Relaxed point defects in ZrSnPt (F-43m)

Each is one defect in a periodic cell, named by the atoms that it adds and removes. Nearby atoms may have rearranged, and its site needn't be the most stable one. Unless it was free, the lattice is the bulk crystal's, which may come from another functional.

Sn in place of one Zr atom (Pt36Sn37Zr35, charge +2, atomic moments summing to 1.3 μB), relaxed in r2SCAN+rVV10:
108
Lattice="0 -6.3573 12.7146 12.7146 0 6.3573 -6.3573 12.7146 0" pbc="T T T"
Pt 1.573 1.576 1.579
Pt -1.594 4.768 1.589
Sn -0.007 0.004 3.218
Zr 3.18 -0.014 3.18
Zr -0.019 3.179 3.191
Sn 3.171 3.171 3.175
Zr -3.181 6.352 3.174
Sn 0 6.357 3.177
Sn -3.179 9.531 3.177
Zr -0.002 9.535 3.176
Pt 1.584 -1.594 4.767
Pt -1.597 1.586 4.776
Pt 4.753 1.586 4.758
Pt 1.588 4.758 4.761
Pt -1.591 7.944 4.765
Pt 4.764 7.943 4.758
Pt 1.587 11.121 4.763
Zr 6.356 6.33 6.35
Sn -3.18 6.353 6.35
Zr 3.175 9.528 6.348
Zr -0.005 -0.008 6.383
Sn 3.168 -0.002 6.359
Zr 6.327 -0.009 6.354
Sn 9.49 0.003 6.354
Sn -0.004 3.176 6.363
Zr 3.171 3.167 6.36
Sn 6.347 3.169 6.351
Zr 9.523 3.175 6.371
Zr 0.001 6.352 6.354
Sn 3.177 6.353 6.353
Zr -3.182 9.531 6.354
Sn -0.006 9.533 6.355
Sn 6.352 9.518 6.353
Sn 6.356 12.706 6.353
Pt 4.76 -1.594 7.945
Pt 7.934 1.583 7.946
Pt -1.592 4.766 7.948
Pt 4.765 4.759 7.939
Pt -4.767 7.944 7.938
Pt 1.595 7.95 7.942
Pt 7.946 7.943 7.94
Pt 4.771 11.142 7.937
Pt 1.585 1.587 7.952
Zr 0.012 -3.182 9.529
Sn 3.18 -3.179 9.53
Sn -0.007 0.003 9.541
Zr 3.176 -0.004 9.539
Sn 6.349 -0.007 9.536
Zr 9.522 0.006 9.545
Sn -3.184 3.191 9.536
Zr 0.005 3.182 9.537
Sn 3.178 3.174 9.534
Zr 6.351 3.169 9.533
Sn 9.524 3.176 9.538
Zr 3.184 6.349 9.523
Zr -3.166 6.364 9.524
Sn 0.006 6.358 9.53
Sn 6.352 6.351 9.524
Zr 0 9.534 9.53
Sn 3.177 9.545 9.527
Zr 6.362 9.526 9.532
Pt 1.587 -1.59 11.126
Pt 7.951 -1.595 11.122
Pt -1.598 1.601 11.122
Pt 4.767 1.583 11.126
Pt -4.774 4.785 11.13
Pt 1.596 4.771 11.119
Pt 7.945 4.764 11.117
Pt -1.581 7.948 11.12
Pt 4.764 7.952 11.108
Zr 3.187 -3.183 12.703
Sn 6.364 -3.181 12.713
Zr 9.543 -3.184 12.712
Sn -0.005 -3.149 12.714
Zr -0.003 0.022 12.714
Sn 3.179 -0.002 12.716
Zr 6.357 -0.01 12.714
Sn 9.529 -0.004 12.721
Zr -3.176 3.175 12.716
Sn 0.003 3.186 12.709
Zr 3.183 3.176 12.705
Sn 6.357 3.174 12.708
Zr 9.532 3.177 12.714
Sn -3.14 6.366 12.714
Zr 0.026 6.356 12.713
Sn 3.184 6.359 12.705
Zr 6.358 6.352 12.684
Sn 6.348 9.534 12.711
Pt 7.959 -4.768 14.307
Pt 4.762 -1.602 14.306
Pt 11.119 -1.598 14.317
Pt 1.589 1.593 14.301
Pt 7.947 1.59 14.31
Pt -1.589 4.767 14.302
Pt 4.769 4.764 14.298
Sn 6.356 -6.357 15.89
Zr 6.356 -3.195 15.891
Sn 9.536 -3.188 15.897
Zr 3.174 -0.006 15.887
Sn 6.357 -0.007 15.889
Zr 9.535 -0.002 15.903
Sn 3.175 3.176 15.885
Zr 6.357 3.171 15.884
Zr 3.179 6.347 15.887
Sn 6.353 6.364 15.853
Pt 11.132 -4.781 17.494
Pt 7.949 -1.604 17.477
Sn 9.532 -0.002 19.064

One interstitial Pt atom (Pt37Sn36Zr36, charge +3, atomic moments summing to 0.8 μB), relaxed in r2SCAN+rVV10:
109
Lattice="0 -6.3573 12.7146 12.7146 0 6.3573 -6.3573 12.7146 0" pbc="T T T"
Zr -0.004 0.006 0.005
Pt 1.587 1.59 1.593
Pt -1.59 4.768 1.588
Sn 0.009 -0.008 3.173
Zr 3.189 -0.007 3.17
Zr 0.008 3.181 3.165
Sn 3.184 3.177 3.174
Zr -3.179 6.364 3.172
Sn -0.004 6.362 3.176
Sn -3.169 9.526 3.169
Zr 0.002 9.534 3.182
Sn 0.002 12.71 3.181
Pt 1.609 -1.608 4.748
Pt 1.607 4.788 4.747
Pt -1.59 1.591 4.79
Pt 4.761 1.584 4.772
Pt -1.586 7.944 4.771
Pt 4.771 7.948 4.763
Pt 1.59 11.126 4.77
Zr 0.043 -0.07 6.305
Sn 0.046 3.242 6.304
Zr 3.19 3.181 6.347
Sn -3.185 6.369 6.349
Sn -6.348 9.523 6.348
Sn 3.177 -0.006 6.35
Zr 6.362 -0.001 6.358
Sn 9.534 -0.002 6.354
Sn 6.348 3.167 6.367
Zr 9.537 3.167 6.363
Sn 9.528 6.347 6.357
Zr 0.009 6.377 6.353
Sn 3.18 6.364 6.359
Zr 6.347 6.351 6.362
Zr -3.168 9.53 6.356
Sn 0 9.544 6.356
Zr 3.18 9.537 6.359
Sn 6.349 9.535 6.361
Pt 4.762 -1.58 7.947
Pt 1.551 1.591 7.947
Pt -1.588 4.768 7.948
Pt 4.755 4.763 7.949
Pt -4.766 7.948 7.948
Pt 1.585 7.95 7.946
Pt 7.949 7.945 7.936
Pt -1.576 1.59 7.952
Pt 7.952 1.589 7.953
Pt 4.767 11.132 7.95
Zr 0.009 -3.198 9.543
Sn 3.182 -3.178 9.534
Zr 3.193 -0.003 9.544
Sn 6.353 0.004 9.531
Zr 9.53 -0.007 9.524
Sn 3.177 3.189 9.545
Zr 6.352 3.179 9.528
Sn 9.53 3.186 9.531
Zr -3.183 6.375 9.543
Sn 0.006 6.373 9.544
Zr 3.182 6.369 9.539
Sn 6.347 6.365 9.527
Zr -0.006 9.535 9.53
Sn 3.178 9.535 9.531
Zr 6.358 9.529 9.527
Sn 0.049 -0.058 9.59
Sn -3.229 3.24 9.583
Zr 0.046 3.25 9.59
Pt 1.609 -1.605 11.146
Pt 7.927 -1.604 11.109
Pt -1.593 1.592 11.098
Pt 4.767 1.593 11.126
Pt -4.789 4.788 11.142
Pt 1.608 4.789 11.147
Pt 7.93 4.787 11.108
Pt -1.59 7.947 11.124
Pt 4.768 7.955 11.128
Sn -0.002 -3.183 12.716
Zr 3.188 -3.185 12.723
Sn 6.354 -3.183 12.717
Zr 9.532 -3.194 12.713
Sn 9.491 -0.057 12.664
Zr 0.006 -0.004 12.729
Sn 3.18 0.003 12.72
Zr 6.347 -0.007 12.707
Zr -3.188 3.182 12.725
Sn 0.004 3.185 12.719
Zr 3.184 3.178 12.727
Sn 6.353 3.188 12.706
Zr 9.493 3.241 12.666
Sn -3.176 6.36 12.718
Zr 0.003 6.365 12.724
Sn 3.187 6.364 12.726
Zr 6.353 6.364 12.716
Pt 7.949 -4.766 14.308
Pt 4.774 -1.583 14.304
Pt 11.13 -1.588 14.307
Pt 1.584 1.592 14.3
Pt 7.974 1.588 14.301
Pt -1.586 4.764 14.297
Pt 4.775 4.761 14.307
Zr 6.352 -3.193 15.895
Sn 9.528 -3.194 15.901
Zr 9.491 -0.068 15.94
Zr 3.183 0.008 15.888
Sn 6.354 -0.01 15.902
Sn 3.173 3.18 15.896
Zr 6.346 3.179 15.9
Zr 3.182 6.352 15.897
Sn 6.352 6.358 15.891
Pt 11.126 -4.766 17.481
Pt 7.928 -1.611 17.5

One Zr vacancy (Pt36Sn36Zr35, charge -4), relaxed in r2SCAN+rVV10:
107
Lattice="0 -6.3573 12.7146 12.7146 0 6.3573 -6.3573 12.7146 0" pbc="T T T"
Pt -1.58 4.771 1.58
Pt 1.682 1.683 1.679
Sn 0.003 -0.002 3.013
Zr 3.174 0.005 3.168
Sn 6.353 0.001 3.179
Zr 0.01 3.169 3.165
Sn 3.209 3.212 3.21
Zr -3.177 6.357 3.174
Sn 0 6.351 3.177
Zr 3.184 6.37 3.185
Sn -3.183 9.538 3.175
Zr 0 9.54 3.178
Pt 1.586 -1.581 4.768
Pt -1.576 1.584 4.761
Pt 4.788 1.603 4.783
Pt 1.6 4.786 4.782
Pt -1.587 7.946 4.77
Pt 4.774 7.955 4.78
Pt 1.587 11.135 4.776
Zr 0.008 -0.002 6.319
Sn 3.193 0 6.345
Zr -3.171 3.174 6.343
Sn 0.01 3.173 6.342
Zr 6.394 0.003 6.358
Sn 9.696 0.003 6.357
Zr 3.191 3.184 6.362
Sn 6.371 3.198 6.363
Zr 9.549 3.174 6.351
Sn -3.181 6.356 6.362
Zr 0.001 6.357 6.357
Sn 3.183 6.372 6.368
Zr 6.359 6.395 6.364
Zr -3.183 9.536 6.357
Sn 0.004 9.537 6.358
Zr 3.188 9.549 6.366
Sn 6.357 9.697 6.36
Pt 4.771 -1.588 7.945
Pt 1.6 1.589 7.94
Pt 7.949 1.588 7.94
Pt -1.576 4.757 7.929
Pt -4.776 7.939 7.944
Pt 7.939 7.947 7.943
Pt 4.769 4.775 7.957
Pt 1.571 7.933 7.959
Pt 4.677 11.034 8.038
Zr -0.006 -3.191 9.541
Sn 3.171 -3.186 9.535
Zr 6.343 -3.185 9.54
Sn 0.004 -0.015 9.515
Zr 3.18 -0.009 9.534
Sn 6.362 0.002 9.531
Zr 9.549 -0.003 9.523
Sn -3.15 3.148 9.502
Zr 0.005 3.168 9.531
Sn 3.179 3.176 9.538
Zr 6.367 3.181 9.536
Sn 9.542 3.178 9.529
Zr -3.191 6.35 9.546
Sn -0.017 6.345 9.541
Zr 3.174 6.352 9.547
Zr 6.352 9.546 9.53
Sn 6.355 6.368 9.551
Sn 3.144 9.505 9.566
Pt -4.679 4.675 11.034
Pt 1.583 -1.589 11.126
Pt 7.925 -1.594 11.132
Pt -1.574 1.571 11.112
Pt 4.766 1.593 11.123
Pt 1.582 4.759 11.127
Pt 7.947 4.77 11.128
Pt -1.597 7.936 11.132
Pt 4.755 7.933 11.145
Sn -0.001 -3.339 12.711
Zr 3.165 -3.19 12.718
Sn 6.334 -3.18 12.715
Zr 9.528 -3.181 12.714
Sn -3.179 0.003 12.712
Zr 0.001 -0.037 12.71
Sn 3.173 -0.007 12.712
Zr 6.354 0.003 12.711
Sn 9.536 -0.002 12.692
Zr -3.189 3.184 12.709
Sn -0.013 3.163 12.713
Zr 3.176 3.178 12.723
Sn 6.354 3.183 12.72
Sn -3.346 6.353 12.715
Zr -0.038 6.351 12.716
Sn 3.157 6.351 12.729
Sn 6.354 9.534 12.711
Zr 6.354 6.357 12.75
Pt 7.923 -4.761 14.294
Pt 4.776 -1.567 14.309
Pt 11.12 -1.578 14.28
Pt 1.588 1.587 14.304
Pt 7.953 1.582 14.282
Pt -1.59 4.773 14.297
Pt 4.77 4.775 14.306
Zr 6.357 -3.17 15.896
Sn 9.502 -3.146 15.86
Sn 6.357 0.022 15.894
Zr 9.539 0 15.884
Sn 3.176 3.185 15.899
Zr 6.362 3.192 15.904
Zr 3.184 6.365 15.905
Sn 6.353 6.357 16.054
Pt 11.033 -4.674 17.391
Pt 7.936 -1.565 17.476

Pt in place of one Sn atom (Pt37Sn35Zr36, charge -4), relaxed in r2SCAN+rVV10:
108
Lattice="0 -6.3573 12.7146 12.7146 0 6.3573 -6.3573 12.7146 0" pbc="T T T"
Pt 1.501 1.506 1.505
Pt -1.573 4.783 1.583
Sn -0.001 -0.007 3.166
Zr 3.179 0.19 3.18
Zr 0.189 3.183 3.177
Pt 3.186 3.18 3.179
Zr 3.178 6.164 3.174
Zr -3.166 6.369 3.174
Sn -0.007 6.371 3.194
Zr -0.002 9.532 3.172
Sn -3.185 9.598 3.18
Sn 0.001 12.701 3.193
Pt 1.581 -1.572 4.78
Pt -1.563 1.59 4.773
Pt 4.773 7.921 4.766
Pt -1.615 7.975 4.772
Pt 1.606 11.093 4.763
Pt 4.855 1.5 4.857
Pt 1.504 4.854 4.851
Zr 3.183 3.179 6.166
Zr -3.158 3.186 6.349
Zr 6.351 6.341 6.343
Sn 6.352 9.514 6.349
Sn -0.004 -3.171 6.361
Zr 0.015 0.013 6.352
Sn 3.192 -0.005 6.369
Zr 6.392 -0.036 6.392
Sn 9.535 -0.014 6.352
Sn -0.002 3.196 6.367
Sn 6.37 3.162 6.36
Zr 9.542 3.185 6.355
Sn -3.189 6.37 6.367
Zr -0.032 6.39 6.389
Sn 3.165 6.355 6.364
Sn 9.535 6.354 6.356
Sn -0.005 9.535 6.37
Zr 3.183 9.51 6.352
Zr -3.188 9.551 6.377
Pt 1.583 1.587 7.935
Pt 4.78 4.775 7.931
Pt 7.952 7.951 7.947
Pt 4.761 11.1 7.944
Pt 4.764 -1.606 7.98
Pt 7.981 1.594 7.964
Pt -1.604 4.778 7.968
Pt -4.779 7.953 7.959
Pt 1.587 7.955 7.971
Zr -0.012 -3.174 9.548
Sn 0.001 0 9.536
Zr 3.173 0.002 9.54
Sn 6.37 0.003 9.535
Zr 9.563 0.004 9.538
Sn -3.176 3.174 9.538
Zr 0.006 3.176 9.534
Sn 3.179 3.182 9.473
Zr 6.378 3.187 9.521
Sn 9.601 3.188 9.536
Zr 3.184 6.348 9.532
Sn 6.36 6.359 9.527
Sn 3.184 9.528 9.542
Zr 6.366 9.538 9.54
Sn 3.167 -3.18 9.602
Zr 6.355 -3.182 9.562
Zr -3.185 6.365 9.556
Sn -0.008 6.362 9.556
Pt 1.576 -1.581 11.142
Pt 7.973 -1.585 11.118
Pt -1.586 1.587 11.128
Pt 4.771 1.616 11.097
Pt -4.775 4.746 11.11
Pt 1.59 4.764 11.121
Pt 7.958 4.779 11.12
Pt 4.774 7.94 11.133
Pt -1.59 7.941 11.152
Sn -0.014 -3.194 12.707
Sn 6.364 -3.166 12.714
Zr 9.533 -3.183 12.723
Zr 0.012 -0.011 12.726
Sn 3.193 0.007 12.7
Zr 6.391 0.034 12.68
Sn 9.556 0.008 12.711
Zr -3.175 3.18 12.719
Sn -0.002 3.178 12.716
Zr 3.174 3.167 12.702
Sn 6.365 3.188 12.7
Sn -3.199 6.348 12.714
Zr -0.012 6.363 12.73
Sn 3.168 6.353 12.712
Zr 6.359 6.356 12.715
Zr 3.176 -3.177 12.907
Pt 4.853 -1.501 14.214
Pt 7.93 -4.779 14.298
Pt 11.122 -1.589 14.309
Pt 1.583 1.574 14.29
Pt 7.968 1.607 14.295
Pt -1.586 4.781 14.296
Pt 4.762 4.757 14.293
Zr 6.165 -3.18 15.894
Sn 9.472 -3.182 15.888
Sn 6.367 -0.001 15.875
Zr 9.535 -0.005 15.896
Sn 3.178 3.112 15.882
Zr 6.349 3.16 15.887
Zr 3.164 6.339 15.884
Sn 6.342 6.347 15.884
Pt 11.099 -4.771 17.458
Pt 7.936 -1.582 17.486
Zr 6.325 6.324 19.039

One Pt vacancy (Pt35Sn36Zr36, charge -3, atomic moments summing to 0.6 μB), relaxed in r2SCAN+rVV10:
107
Lattice="0 -6.3573 12.7146 12.7146 0 6.3573 -6.3573 12.7146 0" pbc="T T T"
Zr 0.127 0.134 0.137
Pt -1.595 4.776 1.585
Zr 3.053 0.131 3.046
Zr 0.128 3.049 3.043
Sn 0.044 0.052 3.125
Sn 3.133 3.122 3.121
Sn 6.327 -0.001 3.176
Sn 0.001 6.331 3.174
Zr 3.174 6.336 3.174
Zr -3.171 6.358 3.173
Zr -0.003 9.536 3.171
Sn -3.18 9.56 3.18
Pt 1.581 -1.595 4.777
Pt -1.595 1.587 4.775
Pt 4.775 1.595 4.774
Pt 1.597 4.778 4.774
Pt -1.587 7.946 4.77
Pt 4.771 7.947 4.769
Pt 1.591 11.129 4.767
Zr 0.007 0.004 6.338
Sn 3.178 0.002 6.332
Sn 0.002 3.176 6.328
Zr 3.176 3.174 6.334
Sn -0.004 -3.178 6.364
Zr 6.356 0.007 6.354
Sn 9.563 0.001 6.357
Zr -3.169 3.174 6.354
Sn 6.361 3.179 6.355
Zr 9.559 3.173 6.363
Sn -3.179 6.358 6.364
Zr 0.005 6.35 6.352
Sn 3.179 6.355 6.353
Zr 6.362 6.36 6.358
Zr -3.187 9.54 6.356
Sn 0 9.535 6.357
Zr 3.186 9.542 6.362
Sn 6.359 9.56 6.361
Pt 4.77 -1.589 7.946
Pt 7.945 1.591 7.947
Pt -1.588 4.768 7.947
Pt 4.771 4.771 7.947
Pt -4.769 7.945 7.941
Pt 1.591 7.945 7.949
Pt 7.948 7.94 7.947
Pt 1.587 1.592 7.953
Pt 4.763 11.12 7.951
Zr 6.351 -3.182 9.539
Sn -0.004 -0.002 9.527
Zr 3.171 -0.006 9.534
Sn 6.362 -0.002 9.533
Zr 9.559 0.007 9.528
Sn -3.18 3.179 9.537
Zr 0 3.177 9.534
Sn 3.179 3.176 9.526
Zr 6.364 3.176 9.534
Sn 9.566 3.178 9.533
Sn -0.006 6.357 9.538
Zr 3.18 6.356 9.537
Sn 6.359 6.365 9.538
Sn 3.179 9.538 9.535
Zr 6.367 9.559 9.533
Zr 0.005 -3.183 9.557
Sn 3.176 -3.181 9.558
Zr -3.185 6.362 9.559
Pt 1.581 -1.58 11.112
Pt 7.945 -1.59 11.126
Pt -1.591 1.589 11.121
Pt 4.769 1.588 11.124
Pt -4.761 4.762 11.12
Pt 1.588 4.767 11.125
Pt 7.95 4.767 11.125
Pt -1.584 7.944 11.12
Pt 4.765 7.947 11.128
Sn 6.325 -3.182 12.715
Zr 9.534 -3.179 12.716
Sn -3.176 0.004 12.715
Zr 0.006 -0.023 12.717
Sn 3.174 -0.029 12.712
Zr 6.353 -0.007 12.72
Sn 9.537 0 12.711
Zr -3.184 3.198 12.722
Sn -0.007 3.171 12.713
Zr 3.177 3.172 12.717
Sn 6.358 3.176 12.714
Zr -0.023 6.363 12.723
Sn 3.169 6.354 12.715
Zr 6.36 6.358 12.72
Zr 3.051 -3.306 12.849
Sn 0.045 -3.231 12.768
Sn -3.227 6.408 12.767
Pt 7.949 -4.768 14.301
Pt 4.774 -1.581 14.306
Pt 11.12 -1.588 14.303
Pt 1.589 1.595 14.301
Pt 7.948 1.589 14.304
Pt -1.585 4.762 14.3
Pt 4.767 4.766 14.304
Zr 6.339 -3.186 15.888
Sn 9.53 -3.182 15.893
Sn 6.354 -0.003 15.892
Zr 9.538 -0.003 15.896
Sn 3.176 3.169 15.893
Zr 6.366 3.185 15.903
Zr 3.182 6.364 15.897
Sn 6.356 6.357 15.919
Pt 11.12 -4.763 17.476
Pt 7.948 -1.587 17.482

Pt in place of one Sn atom (Pt37Sn35Zr36, charge -3, atomic moments summing to 0.7 μB), relaxed in r2SCAN+rVV10:
108
Lattice="0 -6.3573 12.7146 12.7146 0 6.3573 -6.3573 12.7146 0" pbc="T T T"
Pt 1.507 1.514 1.515
Pt -1.574 4.78 1.582
Sn -0.004 -0.008 3.165
Zr 3.184 0.167 3.164
Zr 0.153 3.174 3.184
Pt 3.122 3.181 3.167
Zr 3.194 6.195 3.193
Zr -3.167 6.368 3.173
Sn -0.007 6.369 3.188
Zr 0.001 9.531 3.17
Sn -3.183 9.59 3.176
Pt 1.588 -1.568 4.771
Pt 4.86 1.519 4.833
Pt -1.571 1.59 4.772
Pt 1.514 4.847 4.834
Pt 4.773 7.927 4.767
Pt -1.611 7.974 4.768
Pt 1.603 11.103 4.76
Zr 3.188 3.194 6.18
Zr 0.015 0.014 6.349
Zr -3.161 3.186 6.35
Zr 6.355 6.347 6.345
Sn 6.355 9.52 6.35
Sn 0.002 -3.169 6.356
Sn 3.186 0.003 6.359
Zr 6.382 -0.02 6.373
Sn 9.535 -0.01 6.351
Sn -0.002 3.195 6.365
Sn 6.375 3.177 6.361
Zr 9.547 3.183 6.354
Sn -3.186 6.37 6.362
Zr -0.028 6.387 6.38
Sn 3.165 6.36 6.366
Sn -0.003 9.539 6.364
Zr 3.182 9.517 6.351
Zr -3.184 9.552 6.368
Pt 1.59 1.592 7.93
Pt 4.778 4.775 7.929
Pt 7.953 7.951 7.945
Pt 4.759 11.104 7.942
Pt 4.766 -1.595 7.966
Pt 7.972 1.595 7.956
Pt -1.6 4.779 7.963
Pt -4.772 7.955 7.954
Pt 1.587 7.957 7.967
Zr -0.002 -3.173 9.545
Sn 0.009 0.001 9.533
Zr 3.178 0.004 9.538
Sn 6.369 0.004 9.533
Zr 9.557 0.004 9.536
Sn -3.173 3.175 9.535
Zr 0.009 3.177 9.532
Sn 3.181 3.182 9.479
Zr 6.373 3.186 9.525
Sn 9.588 3.188 9.533
Zr -3.181 6.365 9.549
Zr 3.185 6.351 9.533
Sn 6.361 6.359 9.526
Sn 3.183 9.53 9.54
Zr 6.366 9.54 9.536
Sn 3.172 -3.176 9.59
Zr 6.355 -3.178 9.552
Sn -0.005 6.361 9.55
Pt 1.587 -1.584 11.142
Pt 7.968 -1.584 11.118
Pt -1.581 1.588 11.125
Pt 4.772 1.608 11.105
Pt -4.772 4.75 11.108
Pt 1.594 4.765 11.121
Pt 7.957 4.778 11.119
Pt -1.587 7.943 11.147
Pt 4.776 7.944 11.13
Sn -0.007 -3.188 12.707
Sn 6.372 -3.172 12.708
Zr 9.54 -3.179 12.719
Sn -3.175 -0.002 12.712
Zr 0.015 -0.01 12.724
Sn 3.191 -0.002 12.708
Zr 6.383 0.022 12.693
Sn 9.553 0.007 12.71
Zr -3.172 3.179 12.715
Sn 0.003 3.177 12.715
Zr 3.179 3.167 12.705
Sn 6.366 3.185 12.702
Sn -3.197 6.346 12.708
Zr -0.005 6.362 12.723
Sn 3.174 6.354 12.71
Zr 6.362 6.358 12.714
Zr 3.193 -3.197 12.89
Pt 4.855 -1.521 14.24
Pt 7.939 -4.772 14.298
Pt 11.128 -1.587 14.306
Pt 1.592 1.573 14.295
Pt 7.966 1.604 14.295
Pt -1.586 4.782 14.294
Pt 4.766 4.76 14.294
Zr 6.23 -3.177 15.889
Sn 9.494 -3.179 15.886
Sn 6.376 0.005 15.883
Zr 9.543 -0.002 15.893
Sn 3.18 3.125 15.883
Zr 6.353 3.165 15.887
Sn 0.009 6.343 15.891
Zr 3.173 6.343 15.883
Sn 6.349 6.351 15.882
Pt 11.107 -4.769 17.459
Pt 7.943 -1.584 17.482
Zr 6.329 6.329 19.042

One Sn vacancy (Pt36Sn35Zr36, charge -4), relaxed in r2SCAN+rVV10:
107
Lattice="0 -6.3573 12.7146 12.7146 0 6.3573 -6.3573 12.7146 0" pbc="T T T"
Sn -3.18 6.36 -0.001
Pt 1.552 1.557 1.554
Pt -1.581 4.787 1.58
Sn 0.005 0 3.168
Zr 3.179 0.156 3.181
Zr 0.16 3.183 3.177
Zr 3.179 6.199 3.174
Zr -3.165 6.371 3.174
Sn -0.002 6.366 3.191
Zr -0.001 9.532 3.171
Sn -3.182 9.595 3.183
Sn -0.004 12.705 3.19
Pt 1.577 -1.581 4.784
Pt -1.574 1.586 4.775
Pt 4.804 1.552 4.805
Pt 1.556 4.806 4.801
Pt 4.778 7.932 4.77
Pt -1.609 7.971 4.775
Pt 1.602 11.099 4.767
Zr 3.182 3.178 6.199
Zr 6.356 6.347 6.348
Zr 0.009 0.009 6.356
Sn 3.19 0 6.364
Zr 6.378 -0.022 6.377
Sn 9.534 -0.012 6.353
Zr -3.159 3.182 6.351
Sn 0.003 3.192 6.359
Sn 6.364 3.165 6.354
Zr 9.541 3.187 6.355
Sn -3.185 6.37 6.366
Zr -0.017 6.376 6.374
Sn 3.169 6.352 6.357
Sn -0.004 9.536 6.368
Zr 3.184 9.512 6.354
Sn 6.354 9.523 6.352
Zr -3.187 9.55 6.376
Pt 1.579 1.583 7.942
Pt 4.785 4.778 7.939
Pt 7.953 7.957 7.949
Pt 4.764 11.109 7.942
Pt 4.768 -1.602 7.973
Pt 7.974 1.59 7.958
Pt -1.599 4.779 7.961
Pt -4.778 7.951 7.96
Pt 1.586 7.951 7.964
Zr -0.014 -3.175 9.548
Sn -0.005 -0.001 9.534
Zr 3.173 0.002 9.538
Sn 6.369 0.002 9.534
Zr 9.559 0.003 9.539
Sn -3.179 3.178 9.535
Zr 0.005 3.175 9.531
Sn 3.183 3.18 9.475
Zr 6.378 3.187 9.521
Sn 9.596 3.187 9.534
Zr 3.186 6.35 9.529
Sn -0.004 6.359 9.548
Sn 6.364 6.362 9.529
Sn 3.183 9.531 9.54
Zr 6.364 9.542 9.541
Sn 3.168 -3.179 9.596
Zr 6.356 -3.184 9.558
Zr -3.182 6.364 9.554
Pt 1.572 -1.579 11.133
Pt 7.965 -1.584 11.121
Pt -1.589 1.59 11.124
Pt 4.775 1.609 11.1
Pt -4.778 4.755 11.114
Pt 1.593 4.763 11.116
Pt 7.96 4.778 11.121
Pt -1.587 7.938 11.14
Pt 4.774 7.941 11.132
Sn -0.01 -3.191 12.713
Sn 6.357 -3.171 12.718
Zr 9.53 -3.185 12.721
Sn 12.708 -3.175 12.721
Zr 0.008 -0.006 12.721
Sn 3.191 0.001 12.704
Zr 6.376 0.018 12.694
Sn 9.548 0.004 12.713
Zr -3.175 3.184 12.717
Sn -0.002 3.178 12.711
Zr 3.176 3.165 12.7
Sn 6.365 3.183 12.7
Sn 3.171 6.349 12.709
Sn -3.196 6.355 12.719
Zr -0.008 6.359 12.723
Zr 6.36 6.355 12.716
Zr 3.175 -3.177 12.873
Pt 7.939 -4.783 14.294
Pt 4.802 -1.553 14.266
Pt 11.117 -1.592 14.309
Pt 1.582 1.583 14.286
Pt 7.962 1.601 14.293
Pt -1.583 4.773 14.292
Pt 4.764 4.756 14.294
Zr 6.197 -3.182 15.893
Sn 9.474 -3.184 15.89
Sn 6.36 -0.005 15.877
Zr 9.532 -0.003 15.896
Sn 3.177 3.117 15.884
Zr 6.352 3.16 15.888
Zr 3.165 6.339 15.885
Sn 6.342 6.348 15.888
Pt 11.103 -4.773 17.464
Pt 7.942 -1.578 17.488
Zr 6.339 6.34 19.054
